Relaxed structures: R-3m Pt3Te4(0001) on P63mc AlN(0001)A

7 cells of Pt3Te4(0001) on 12 of AlN(0001)A, with [41-50] along [1-100]; the film is strained by +1.6% and +1.6% in the plane and −1.9% along its normal. The learned potential PET-MAD placed the film on the substrate, for up to three pairs of terminations. DFT then relaxed up to 6 Å on each side of the interface, with the rest of the substrate held and the rest of the film rigid, and the same atoms of each slab alone.

The interface (108 Al, 108 N, 21 Pt and 28 Te atoms), relaxed in r2SCAN+rVV10:
265
Lattice="0 10.7442 0 -9.3047 -5.3721 0 0 0 46.08" pbc="T T F"
N -6.183 -1.778 6.783
N -3.127 -1.78 6.786
N -4.653 0.866 6.786
N -9.284 3.594 6.783
N -6.229 3.592 6.786
N -3.081 3.594 6.783
N -0.026 3.592 6.786
N -7.755 6.238 6.786
N -1.552 6.238 6.786
Al -4.654 -0.897 7.232
Al -7.755 4.475 7.232
Al -1.552 4.475 7.232
Al -9.092 -3.46 7.319
Al -6.42 -3.458 7.318
Al -7.756 -1.145 7.318
Al -5.99 1.912 7.319
Al -3.318 1.915 7.318
Al -4.655 4.227 7.318
Al -2.889 7.284 7.319
Al -0.216 7.287 7.318
Al -1.553 9.599 7.318
N -7.755 -0.871 9.172
N -4.653 -0.896 9.201
N -1.552 -0.871 9.172
N -9.283 1.777 9.172
N -6.226 1.776 9.173
N -3.08 1.777 9.172
N -0.023 1.777 9.173
N -7.754 4.476 9.201
N -4.653 4.501 9.172
N -1.551 4.476 9.201
N -6.181 7.149 9.172
N -3.125 7.149 9.173
Al -6.179 -1.777 9.747
Al -3.127 -1.778 9.747
Al -4.653 0.866 9.747
Al -9.281 3.595 9.747
Al -6.229 3.595 9.747
Al -3.078 3.595 9.747
Al -0.026 3.595 9.747
Al -7.755 6.238 9.747
Al -1.552 6.238 9.747
Al -7.755 0.894 9.773
Al -1.552 0.894 9.773
Al -4.653 6.266 9.773
N -7.754 -4.477 11.644
N -6.203 -1.791 11.644
N -3.102 -1.791 11.644
N -7.754 0.895 11.644
N -4.652 0.895 11.644
N -1.551 0.895 11.644
N -6.203 3.581 11.644
N -3.102 3.581 11.644
N 0 3.581 11.644
N -4.652 6.267 11.644
N -1.551 6.267 11.644
N 0 8.954 11.644
Al -6.203 -3.581 12.233
Al -7.754 -0.895 12.233
Al -4.652 -0.895 12.233
Al -1.551 -0.895 12.233
Al -6.203 1.791 12.233
Al -3.102 1.791 12.233
Al 0 1.791 12.233
Al -7.754 4.477 12.233
Al -4.652 4.477 12.233
Al -1.551 4.477 12.233
Al -3.102 7.163 12.233
Al 0 7.163 12.233
N -6.203 -3.581 14.13
N -7.754 -0.895 14.13
N -4.652 -0.895 14.13
N -1.551 -0.895 14.13
N -6.203 1.791 14.13
N -3.102 1.791 14.13
N 0 1.791 14.13
N -7.754 4.477 14.13
N -4.652 4.477 14.13
N -1.551 4.477 14.13
N -3.102 7.163 14.13
N 0 7.163 14.13
Al -7.754 -4.477 14.719
Al -6.203 -1.791 14.719
Al -3.102 -1.791 14.719
Al -7.754 0.895 14.719
Al -4.652 0.895 14.719
Al -1.551 0.895 14.719
Al -6.203 3.581 14.719
Al -3.102 3.581 14.719
Al 0 3.581 14.719
Al -4.652 6.267 14.719
Al -1.551 6.267 14.719
Al 0 8.954 14.719
N -7.754 -4.477 16.616
N -6.203 -1.791 16.616
N -3.102 -1.791 16.616
N -7.754 0.895 16.616
N -4.652 0.895 16.616
N -1.551 0.895 16.616
N -6.203 3.581 16.616
N -3.102 3.581 16.616
N 0 3.581 16.616
N -4.652 6.267 16.616
N -1.551 6.267 16.616
N 0 8.954 16.616
Al -6.203 -3.581 17.204
Al -7.754 -0.895 17.204
Al -4.652 -0.895 17.204
Al -1.551 -0.895 17.204
Al -6.203 1.791 17.204
Al -3.102 1.791 17.204
Al 0 1.791 17.204
Al -7.754 4.477 17.204
Al -4.652 4.477 17.204
Al -1.551 4.477 17.204
Al -3.102 7.163 17.204
Al 0 7.163 17.204
N -6.203 -3.581 19.102
N -7.754 -0.895 19.102
N -4.652 -0.895 19.102
N -1.551 -0.895 19.102
N -6.203 1.791 19.102
N -3.102 1.791 19.102
N 0 1.791 19.102
N -7.754 4.477 19.102
N -4.652 4.477 19.102
N -1.551 4.477 19.102
N -3.102 7.163 19.102
N 0 7.163 19.102
Al -7.754 -4.477 19.69
Al -6.203 -1.791 19.69
Al -3.102 -1.791 19.69
Al -7.754 0.895 19.69
Al -4.652 0.895 19.69
Al -1.551 0.895 19.69
Al -6.203 3.581 19.69
Al -3.102 3.581 19.69
Al 0 3.581 19.69
Al -4.652 6.267 19.69
Al -1.551 6.267 19.69
Al 0 8.954 19.69
N -7.754 -4.477 21.588
N -6.203 -1.791 21.588
N -3.102 -1.791 21.588
N -7.754 0.895 21.588
N -4.652 0.895 21.588
N -1.551 0.895 21.588
N -6.203 3.581 21.588
N -3.102 3.581 21.588
N 0 3.581 21.588
N -4.652 6.267 21.588
N -1.551 6.267 21.588
N 0 8.954 21.588
Al -6.203 -3.581 22.176
Al -7.754 -0.895 22.176
Al -4.652 -0.895 22.176
Al -1.551 -0.895 22.176
Al -6.203 1.791 22.176
Al -3.102 1.791 22.176
Al 0 1.791 22.176
Al -7.754 4.477 22.176
Al -4.652 4.477 22.176
Al -1.551 4.477 22.176
Al -3.102 7.163 22.176
Al 0 7.163 22.176
N -7.768 -0.938 24.047
N -9.261 1.8 24.048
N -1.581 4.51 24.047
N -6.231 -3.593 24.063
N -4.638 -0.896 24.109
N -1.556 -0.884 24.112
N -6.19 1.789 24.102
N -3.107 1.778 24.11
N -0.006 1.781 24.103
N -7.73 4.457 24.064
N -4.648 4.506 24.063
N -3.106 7.173 24.103
Al -6.204 -1.812 24.629
Al -7.739 0.839 24.62
Al -9.284 3.59 24.635
Al -3.119 3.593 24.632
Al -0.057 3.597 24.621
Al -1.509 6.308 24.623
Al -4.663 0.889 24.715
Al -1.549 0.908 24.715
Al -6.163 3.6 24.682
Al -7.756 6.222 24.681
Al -4.689 6.292 24.682
Al -3.091 8.946 24.715
N -6.191 -1.821 26.502
N -7.712 0.695 26.488
N -9.281 3.603 26.511
N -3.133 3.586 26.506
N -0.193 3.647 26.491
N -1.397 6.401 26.493
N -6.058 3.616 26.585
N -7.793 6.123 26.584
N -4.757 6.373 26.584
N -4.692 0.877 26.705
N -1.542 0.938 26.707
N -3.065 8.925 26.708
Al -9.21 -3.485 27.136
Al -7.824 -1.102 27.071
Al -9.087 1.828 27.077
Al -6.329 1.82 27.139
Al -1.695 4.641 27.076
Al -3.065 7.034 27.138
Al -6.391 -3.548 27.238
Al -4.685 -0.961 27.154
Al -3.139 1.85 27.155
Al -7.684 4.297 27.243
Al -4.53 4.623 27.242
Al -1.477 9.852 27.153
N -7.926 -2.618 28.344
N -2.962 5.49 28.347
N -7.717 2.487 28.352
Te -4.884 -1.487 29.932
Te -3.528 2.284 29.923
Te -0.932 9.966 29.936
Te -6.218 5.373 30.052
Te -8.682 -2.36 30.221
Te -7.591 1.737 30.241
Te -2.362 6.007 30.227
Pt -0.005 5.369 31.118
Pt -5.336 0.794 31.154
Pt -1.33 1.524 31.152
Pt -2.691 8.434 31.156
Pt -6.547 -3.079 31.356
Pt -8.049 3.947 31.357
Pt -4.068 4.516 31.352
Pt -3.115 0.002 32.58
Pt -8.421 -4.521 32.743
Pt -7.082 -0.727 32.662
Pt -5.857 3.045 32.736
Pt -1.766 3.808 32.651
Pt -4.381 6.859 32.734
Pt -0.496 7.674 32.67
Te -4.859 -1.542 33.8
Te -3.594 2.288 33.79
Te -0.91 10.017 33.804
Te -8.875 -2.215 33.895
Te -7.618 1.506 33.915
Te -6.225 5.374 33.911
Te -2.174 6.101 33.907
Te -6.679 -3.08 36.538
Te -5.349 0.757 36.538
Te -1.362 1.524 36.538
Te -8.008 3.827 36.538
Te -4.02 4.594 36.538
Te -0.032 5.362 36.538
Te -2.691 8.431 36.538
Pt -8.448 -4.617 37.892
Pt -7.119 -0.78 37.892
Pt -3.131 -0.012 37.892
Pt -5.789 3.058 37.892
Pt -1.802 3.825 37.892
Pt -4.46 6.895 37.892
Pt -0.472 7.662 37.892
Te -8.892 -2.315 39.259
Te -4.904 -1.547 39.259
Te -7.562 1.522 39.259
Te -3.575 2.29 39.259
Te -6.233 5.36 39.259
Te -2.245 6.127 39.259
Te -0.916 9.964 39.259

The strained slab of R-3m Pt3Te4(0001) alone (21 Pt and 28 Te atoms), relaxed in r2SCAN+rVV10:
49
Lattice="0 10.7442 0 -9.3047 -5.3721 0 0 0 22.4" pbc="T T F"
Te -8.863 -2.294 6.621
Te -4.875 -1.526 6.622
Te -7.534 1.543 6.621
Te -3.546 2.311 6.621
Te -6.204 5.381 6.622
Te -2.216 6.148 6.622
Te -0.887 9.985 6.621
Pt -6.652 -3.064 7.8
Pt -5.322 0.773 7.8
Pt -1.335 1.541 7.8
Pt -7.981 3.843 7.8
Pt -3.993 4.611 7.8
Pt -0.005 5.378 7.8
Pt -2.664 8.448 7.8
Pt -8.419 -4.614 9.238
Pt -7.09 -0.776 9.238
Pt -3.102 -0.009 9.238
Pt -5.761 3.061 9.238
Pt -1.773 3.828 9.238
Pt -4.431 6.898 9.238
Pt -0.444 7.666 9.238
Te -8.865 -2.318 10.433
Te -4.877 -1.551 10.433
Te -7.536 1.519 10.433
Te -3.548 2.286 10.433
Te -6.207 5.356 10.433
Te -2.219 6.123 10.433
Te -0.89 9.96 10.433
Te -6.659 -3.07 13.077
Te -5.329 0.768 13.077
Te -1.341 1.535 13.077
Te -7.988 3.837 13.077
Te -4 4.605 13.077
Te -0.012 5.372 13.077
Te -2.671 8.442 13.077
Pt -8.428 -4.606 14.431
Pt -7.098 -0.769 14.431
Pt -3.111 -0.002 14.431
Pt -5.769 3.068 14.431
Pt -1.781 3.836 14.431
Pt -4.44 6.905 14.431
Pt -0.452 7.673 14.431
Te -8.872 -2.304 15.798
Te -4.884 -1.537 15.798
Te -7.542 1.533 15.798
Te -3.555 2.3 15.798
Te -6.213 5.37 15.798
Te -2.225 6.138 15.798
Te -0.896 9.975 15.798

The interface (108 Al, 108 N, 21 Pt and 28 Te atoms), relaxed in r2SCAN+rVV10:
265
Lattice="0 10.7442 0 -9.3047 -5.3721 0 0 0 46.08" pbc="T T F"
N -6.183 -1.778 6.832
N -3.127 -1.78 6.835
N -4.653 0.866 6.835
N -9.284 3.594 6.832
N -6.229 3.592 6.835
N -3.081 3.594 6.832
N -0.026 3.592 6.835
N -7.755 6.238 6.835
N -1.552 6.238 6.835
Al -4.654 -0.897 7.281
Al -7.755 4.475 7.281
Al -1.552 4.475 7.281
Al -9.092 -3.46 7.368
Al -6.42 -3.458 7.367
Al -7.756 -1.145 7.367
Al -5.99 1.912 7.368
Al -3.318 1.915 7.367
Al -4.655 4.227 7.367
Al -2.889 7.284 7.368
Al -0.216 7.287 7.367
Al -1.553 9.599 7.367
N -7.755 -0.871 9.221
N -1.552 -0.871 9.221
N -9.283 1.777 9.221
N -6.226 1.776 9.222
N -3.08 1.777 9.221
N -0.023 1.777 9.222
N -4.653 4.501 9.221
N -6.181 7.149 9.221
N -3.125 7.149 9.222
N -4.653 -0.896 9.25
N -7.754 4.476 9.25
N -1.551 4.476 9.25
Al -6.179 -1.777 9.796
Al -3.127 -1.778 9.796
Al -7.755 0.894 9.822
Al -4.653 0.866 9.796
Al -1.552 0.894 9.822
Al -9.281 3.595 9.796
Al -6.229 3.595 9.796
Al -3.078 3.595 9.796
Al -0.026 3.595 9.796
Al -7.755 6.238 9.796
Al -1.552 6.238 9.796
Al -4.653 6.266 9.822
N -7.754 -4.477 11.693
N -6.203 -1.791 11.693
N -3.102 -1.791 11.693
N -7.754 0.895 11.693
N -4.652 0.895 11.693
N -1.551 0.895 11.693
N -6.203 3.581 11.693
N -3.102 3.581 11.693
N 0 3.581 11.693
N -4.652 6.267 11.693
N -1.551 6.267 11.693
N 0 8.954 11.693
Al -6.203 -3.581 12.282
Al -7.754 -0.895 12.282
Al -4.652 -0.895 12.282
Al -1.551 -0.895 12.282
Al -6.203 1.791 12.282
Al -3.102 1.791 12.282
Al 0 1.791 12.282
Al -7.754 4.477 12.282
Al -4.652 4.477 12.282
Al -1.551 4.477 12.282
Al -3.102 7.163 12.282
Al 0 7.163 12.282
N -6.203 -3.581 14.179
N -7.754 -0.895 14.179
N -4.652 -0.895 14.179
N -1.551 -0.895 14.179
N -6.203 1.791 14.179
N -3.102 1.791 14.179
N 0 1.791 14.179
N -7.754 4.477 14.179
N -4.652 4.477 14.179
N -1.551 4.477 14.179
N -3.102 7.163 14.179
N 0 7.163 14.179
Al -7.754 -4.477 14.768
Al -6.203 -1.791 14.768
Al -3.102 -1.791 14.768
Al -7.754 0.895 14.768
Al -4.652 0.895 14.768
Al -1.551 0.895 14.768
Al -6.203 3.581 14.768
Al -3.102 3.581 14.768
Al 0 3.581 14.768
Al -4.652 6.267 14.768
Al -1.551 6.267 14.768
Al 0 8.954 14.768
N -7.754 -4.477 16.665
N -6.203 -1.791 16.665
N -3.102 -1.791 16.665
N -7.754 0.895 16.665
N -4.652 0.895 16.665
N -1.551 0.895 16.665
N -6.203 3.581 16.665
N -3.102 3.581 16.665
N 0 3.581 16.665
N -4.652 6.267 16.665
N -1.551 6.267 16.665
N 0 8.954 16.665
Al -6.203 -3.581 17.253
Al -7.754 -0.895 17.253
Al -4.652 -0.895 17.253
Al -1.551 -0.895 17.253
Al -6.203 1.791 17.253
Al -3.102 1.791 17.253
Al 0 1.791 17.253
Al -7.754 4.477 17.253
Al -4.652 4.477 17.253
Al -1.551 4.477 17.253
Al -3.102 7.163 17.253
Al 0 7.163 17.253
N -6.203 -3.581 19.151
N -7.754 -0.895 19.151
N -4.652 -0.895 19.151
N -1.551 -0.895 19.151
N -6.203 1.791 19.151
N -3.102 1.791 19.151
N 0 1.791 19.151
N -7.754 4.477 19.151
N -4.652 4.477 19.151
N -1.551 4.477 19.151
N -3.102 7.163 19.151
N 0 7.163 19.151
Al -7.754 -4.477 19.739
Al -6.203 -1.791 19.739
Al -3.102 -1.791 19.739
Al -7.754 0.895 19.739
Al -4.652 0.895 19.739
Al -1.551 0.895 19.739
Al -6.203 3.581 19.739
Al -3.102 3.581 19.739
Al 0 3.581 19.739
Al -4.652 6.267 19.739
Al -1.551 6.267 19.739
Al 0 8.954 19.739
N -7.754 -4.477 21.637
N -6.203 -1.791 21.637
N -3.102 -1.791 21.637
N -7.754 0.895 21.637
N -4.652 0.895 21.637
N -1.551 0.895 21.637
N -6.203 3.581 21.637
N -3.102 3.581 21.637
N 0 3.581 21.637
N -4.652 6.267 21.637
N -1.551 6.267 21.637
N 0 8.954 21.637
Al -6.203 -3.581 22.225
Al -7.754 -0.895 22.225
Al -4.652 -0.895 22.225
Al -1.551 -0.895 22.225
Al -6.203 1.791 22.225
Al -3.102 1.791 22.225
Al 0 1.791 22.225
Al -7.754 4.477 22.225
Al -4.652 4.477 22.225
Al -1.551 4.477 22.225
Al -3.102 7.163 22.225
Al 0 7.163 22.225
N -9.302 -3.599 24.141
N -7.785 -0.897 24.135
N -4.652 -0.878 24.1
N -1.545 -0.89 24.103
N -6.246 1.808 24.146
N -3.099 1.81 24.124
N -1.55 4.438 24.15
N -7.742 4.48 24.113
N -0.014 7.147 24.103
N -6.166 7.167 24.112
N -3.087 7.17 24.143
N -4.661 4.486 24.188
Al -6.212 -1.779 24.629
Al -4.668 0.926 24.631
Al -3.086 -1.762 24.693
Al -1.561 0.877 24.728
Al -9.301 3.57 24.668
Al -1.54 6.236 24.701
Al -7.719 6.27 24.676
Al -7.803 0.893 24.753
Al 0.001 3.54 24.762
Al -6.231 3.594 24.78
Al -3.111 3.583 24.751
Al -4.624 6.29 24.763
N -6.199 -1.741 26.498
N -4.682 0.942 26.493
N -9.266 3.539 26.506
N -7.631 6.298 26.54
N -3.12 -1.687 26.582
N -1.608 0.866 26.63
N -1.541 6.158 26.579
N -9.284 -1.91 26.742
N -7.867 0.868 26.685
N -3.134 3.57 26.736
N -4.563 6.339 26.733
N -6.256 3.604 26.754
Al -4.681 -0.827 26.953
Al -3.149 1.738 27.139
Al -9.268 -3.807 27.23
Al -6.159 -3.496 27.187
Al -7.723 -0.935 27.22
Al -6.246 1.734 27.214
Al -1.524 4.42 27.229
Al -7.88 4.557 27.224
Al -2.923 7.289 27.191
Al -4.691 4.527 27.27
Al -0.137 7.223 27.292
Al -1.406 9.76 27.395
N -9.208 5.387 28.459
N -1.622 8.021 28.451
N -6.019 1.023 28.878
Te -6.474 -2.226 29.559
Te -4.071 1.195 29.879
Te -7.618 1.828 30.035
Te -1.166 4.27 30.042
Te -5.089 4.941 30.037
Te -9.169 -5.042 30.44
Te -2.281 8.11 30.36
Pt -4.229 -1.067 31.347
Pt -8.265 -0.307 31.45
Pt -2.891 5.781 31.442
Pt -6.888 6.545 31.41
Pt -1.657 1.984 31.459
Pt -5.579 2.749 31.514
Pt -0.226 8.857 31.722
Te -6.051 0.36 32.722
Te -8.575 -2.564 32.822
Te -4.687 7.381 32.754
Te -2.169 -0.141 32.937
Te -3.366 3.48 32.852
Te -7.299 4.27 32.955
Te -0.73 6.587 32.961
Te -9.098 -4.933 35.446
Te -6.439 -1.863 35.446
Te -3.781 1.206 35.446
Te -7.768 1.974 35.446
Te -1.122 4.276 35.446
Te -5.11 5.044 35.446
Te -2.451 8.113 35.446
Pt -4.223 -1.096 36.637
Pt -8.211 -0.329 36.637
Pt -1.565 1.974 36.637
Pt -5.552 2.741 36.637
Pt -2.894 5.811 36.637
Pt -6.882 6.578 36.637
Pt -0.235 8.88 36.637
Pt -8.656 -2.633 38.087
Pt -2.01 -0.33 38.087
Pt -5.998 0.437 38.087
Pt -3.339 3.507 38.087
Pt -7.327 4.274 38.087
Pt -0.681 6.577 38.087
Pt -4.668 7.344 38.087
Te -9.1 -4.935 39.246
Te -6.441 -1.865 39.246
Te -3.783 1.204 39.246
Te -7.77 1.972 39.246
Te -1.124 4.274 39.246
Te -5.112 5.042 39.246
Te -2.453 8.111 39.246

The strained slab of R-3m Pt3Te4(0001) alone (21 Pt and 28 Te atoms), relaxed in r2SCAN+rVV10:
49
Lattice="0 10.7442 0 -9.3047 -5.3721 0 0 0 22.4" pbc="T T F"
Te -9.136 -4.964 6.65
Te -6.477 -1.894 6.649
Te -3.818 1.175 6.649
Te -7.806 1.943 6.649
Te -1.16 4.245 6.65
Te -5.148 5.012 6.649
Te -2.489 8.082 6.649
Pt -4.261 -1.126 8.009
Pt -8.249 -0.359 8.009
Pt -1.603 1.943 8.009
Pt -5.591 2.711 8.009
Pt -2.932 5.781 8.009
Pt -6.92 6.548 8.009
Pt -0.274 8.85 8.009
Te -8.691 -2.663 9.355
Te -2.045 -0.36 9.355
Te -6.032 0.407 9.355
Te -3.374 3.477 9.355
Te -7.361 4.244 9.355
Te -0.715 6.547 9.355
Te -4.703 7.314 9.355
Te -9.12 -4.962 11.996
Te -6.462 -1.892 11.996
Te -3.803 1.177 11.996
Te -7.791 1.945 11.996
Te -1.145 4.247 11.996
Te -5.133 5.014 11.996
Te -2.474 8.084 11.996
Pt -4.246 -1.125 13.187
Pt -8.233 -0.358 13.187
Pt -1.587 1.944 13.187
Pt -5.575 2.712 13.187
Pt -2.917 5.782 13.187
Pt -6.904 6.549 13.187
Pt -0.258 8.851 13.187
Pt -8.679 -2.662 14.637
Pt -2.033 -0.359 14.637
Pt -6.02 0.408 14.637
Pt -3.362 3.478 14.637
Pt -7.35 4.245 14.637
Pt -0.703 6.548 14.637
Pt -4.691 7.315 14.637
Te -9.122 -4.964 15.797
Te -6.464 -1.894 15.797
Te -3.805 1.175 15.797
Te -7.793 1.943 15.797
Te -1.147 4.245 15.797
Te -5.134 5.013 15.797
Te -2.476 8.082 15.797

The interface (108 Al, 108 N, 21 Pt and 28 Te atoms), relaxed in r2SCAN+rVV10:
265
Lattice="0 10.7442 0 -9.3047 -5.3721 0 0 0 48" pbc="T T F"
Al -7.755 2.684 7.411
Al -1.551 2.684 7.411
Al -4.653 8.056 7.411
N -6.095 -1.857 8.255
N -3.212 -1.855 8.255
N -7.754 1.018 8.252
N -1.551 1.018 8.252
N -9.197 3.516 8.255
N -6.314 3.517 8.255
N -2.994 3.516 8.255
N -0.111 3.517 8.255
N -4.653 6.39 8.252
N -7.756 -4.479 8.497
N -4.655 0.893 8.497
N -1.553 6.265 8.497
Al -7.756 -0.898 8.654
Al -4.654 4.474 8.654
Al -1.552 9.846 8.654
Al -9.22 -3.633 9.013
Al -4.654 -0.797 9.012
Al -6.118 1.739 9.013
Al -3.188 1.738 9.012
Al -7.755 4.575 9.012
Al -1.552 4.575 9.012
Al -6.289 7.11 9.012
Al -3.017 7.111 9.013
Al -0.086 7.11 9.012
N -7.756 -0.897 10.67
N -1.553 -0.897 10.67
N -4.654 4.475 10.67
N -4.654 -0.908 10.876
N -9.296 1.794 10.876
N -6.213 1.795 10.876
N -3.093 1.794 10.876
N -0.009 1.795 10.876
N -7.755 4.465 10.876
N -1.552 4.465 10.876
N -6.194 7.166 10.876
N -3.111 7.167 10.876
Al -9.294 -1.783 11.412
Al -6.216 -1.786 11.41
Al -3.091 -1.784 11.412
Al -7.755 0.88 11.412
Al -4.653 0.893 11.43
Al -1.552 0.88 11.412
Al -6.193 3.589 11.412
Al -3.115 3.586 11.41
Al -7.754 6.265 11.43
Al -4.653 6.252 11.412
Al -1.551 6.265 11.43
Al -0.013 8.958 11.41
N -7.754 -4.477 13.306
N -6.203 -1.791 13.306
N -3.102 -1.791 13.306
N -7.754 0.895 13.306
N -4.652 0.895 13.306
N -1.551 0.895 13.306
N -6.203 3.581 13.306
N -3.102 3.581 13.306
N 0 3.581 13.306
N -4.652 6.267 13.306
N -1.551 6.267 13.306
N 0 8.954 13.306
Al -6.203 -3.581 13.895
Al -7.754 -0.895 13.895
Al -4.652 -0.895 13.895
Al -1.551 -0.895 13.895
Al -6.203 1.791 13.895
Al -3.102 1.791 13.895
Al 0 1.791 13.895
Al -7.754 4.477 13.895
Al -4.652 4.477 13.895
Al -1.551 4.477 13.895
Al -3.102 7.163 13.895
Al 0 7.163 13.895
N -6.203 -3.581 15.792
N -7.754 -0.895 15.792
N -4.652 -0.895 15.792
N -1.551 -0.895 15.792
N -6.203 1.791 15.792
N -3.102 1.791 15.792
N 0 1.791 15.792
N -7.754 4.477 15.792
N -4.652 4.477 15.792
N -1.551 4.477 15.792
N -3.102 7.163 15.792
N 0 7.163 15.792
Al -7.754 -4.477 16.381
Al -6.203 -1.791 16.381
Al -3.102 -1.791 16.381
Al -7.754 0.895 16.381
Al -4.652 0.895 16.381
Al -1.551 0.895 16.381
Al -6.203 3.581 16.381
Al -3.102 3.581 16.381
Al 0 3.581 16.381
Al -4.652 6.267 16.381
Al -1.551 6.267 16.381
Al 0 8.954 16.381
N -7.754 -4.477 18.278
N -6.203 -1.791 18.278
N -3.102 -1.791 18.278
N -7.754 0.895 18.278
N -4.652 0.895 18.278
N -1.551 0.895 18.278
N -6.203 3.581 18.278
N -3.102 3.581 18.278
N 0 3.581 18.278
N -4.652 6.267 18.278
N -1.551 6.267 18.278
N 0 8.954 18.278
Al -6.203 -3.581 18.866
Al -7.754 -0.895 18.866
Al -4.652 -0.895 18.866
Al -1.551 -0.895 18.866
Al -6.203 1.791 18.866
Al -3.102 1.791 18.866
Al 0 1.791 18.866
Al -7.754 4.477 18.866
Al -4.652 4.477 18.866
Al -1.551 4.477 18.866
Al -3.102 7.163 18.866
Al 0 7.163 18.866
N -6.203 -3.581 20.764
N -7.754 -0.895 20.764
N -4.652 -0.895 20.764
N -1.551 -0.895 20.764
N -6.203 1.791 20.764
N -3.102 1.791 20.764
N 0 1.791 20.764
N -7.754 4.477 20.764
N -4.652 4.477 20.764
N -1.551 4.477 20.764
N -3.102 7.163 20.764
N 0 7.163 20.764
Al -7.754 -4.477 21.352
Al -6.203 -1.791 21.352
Al -3.102 -1.791 21.352
Al -7.754 0.895 21.352
Al -4.652 0.895 21.352
Al -1.551 0.895 21.352
Al -6.203 3.581 21.352
Al -3.102 3.581 21.352
Al 0 3.581 21.352
Al -4.652 6.267 21.352
Al -1.551 6.267 21.352
Al 0 8.954 21.352
N -7.754 -4.477 23.25
N -6.203 -1.791 23.25
N -3.102 -1.791 23.25
N -7.754 0.895 23.25
N -4.652 0.895 23.25
N -1.551 0.895 23.25
N -6.203 3.581 23.25
N -3.102 3.581 23.25
N 0 3.581 23.25
N -4.652 6.267 23.25
N -1.551 6.267 23.25
N 0 8.954 23.25
Al -9.301 -3.581 23.847
Al -4.654 -0.904 23.838
Al -6.211 1.795 23.843
Al -3.098 1.794 23.84
Al -7.758 4.478 23.85
Al -4.653 4.484 23.837
Al -1.552 9.843 23.837
Al -7.753 -0.898 23.851
Al -9.302 1.793 23.855
Al -1.545 4.474 23.852
Al -6.201 7.162 23.86
Al -3.106 7.165 23.854
N -9.295 -3.593 25.739
N -7.754 -0.908 25.732
N -4.661 -0.901 25.725
N -6.214 1.798 25.74
N -3.105 1.799 25.742
N -7.765 4.483 25.742
N -4.651 4.503 25.708
N -1.556 9.833 25.706
N -9.303 1.785 25.76
N -1.534 4.477 25.76
N -6.203 7.157 25.762
N -3.099 7.169 25.752
Al -4.665 0.885 26.227
Al -1.541 0.852 26.319
Al -6.18 3.622 26.339
Al -3.132 3.621 26.334
Al -7.75 6.263 26.311
Al -1.556 6.272 26.281
Al -9.266 -1.809 26.388
Al -6.219 -1.787 26.378
Al -3.093 -1.767 26.364
Al -7.753 0.853 26.37
Al -4.645 6.257 26.401
Al -0.028 8.971 26.374
N -6.137 -1.83 28.24
N -3.214 -1.791 28.225
N -7.726 0.938 28.242
N -4.668 0.925 28.163
N -1.588 0.902 28.165
N -9.265 3.542 28.235
N -6.218 3.6 28.186
N -3.047 3.567 28.195
N -0.069 3.462 28.261
N -7.763 6.238 28.283
N -1.534 6.256 28.257
N -4.621 6.39 28.266
Al -3.092 1.806 28.406
Al -6.215 1.85 28.481
Al -1.538 4.437 28.549
Al -9.259 1.791 28.554
Al -7.746 4.414 28.62
Al -4.69 -0.85 28.677
Al -0.066 1.705 28.663
Al -6.199 7.164 28.701
Al -3.071 7.216 28.69
Te -8.832 -0.567 31.37
Te -4.839 0.084 31.426
Te -0.788 1.002 31.44
Te -7.504 3.305 31.446
Te -3.514 4.078 31.412
Te -2.219 7.867 31.401
Te -6.188 7.111 31.489
Pt -9.279 1.729 32.538
Pt -5.262 2.48 32.531
Pt -6.656 -1.337 32.627
Pt -2.595 -0.57 32.591
Pt -1.3 3.289 32.587
Pt -3.961 6.346 32.62
Pt -7.933 5.568 32.662
Pt -4.4 -2.092 34.047
Pt -7.076 0.975 34.007
Pt -3.062 1.724 34.018
Pt -5.698 4.752 34.035
Pt -1.738 5.576 34.005
Pt -0.403 9.388 34.043
Pt -8.403 -2.882 34.065
Te -8.826 -0.57 35.205
Te -4.858 0.215 35.204
Te -0.866 0.935 35.233
Te -7.497 3.25 35.244
Te -3.478 4.013 35.218
Te -6.156 7.064 35.225
Te -2.184 7.859 35.221
Te -6.613 -1.335 37.839
Te -2.625 -0.568 37.839
Te -9.272 1.735 37.839
Te -5.284 2.502 37.839
Te -1.296 3.27 37.839
Te -7.942 5.572 37.839
Te -3.955 6.339 37.839
Pt -8.382 -2.872 39.192
Pt -4.394 -2.104 39.192
Pt -7.053 0.966 39.192
Pt -3.065 1.733 39.192
Pt -5.724 4.803 39.192
Pt -1.736 5.57 39.192
Pt -0.407 9.407 39.192
Te -8.826 -0.57 40.56
Te -4.839 0.198 40.56
Te -0.851 0.965 40.56
Te -7.497 3.268 40.56
Te -3.509 4.035 40.56
Te -6.168 7.105 40.56
Te -2.18 7.872 40.56
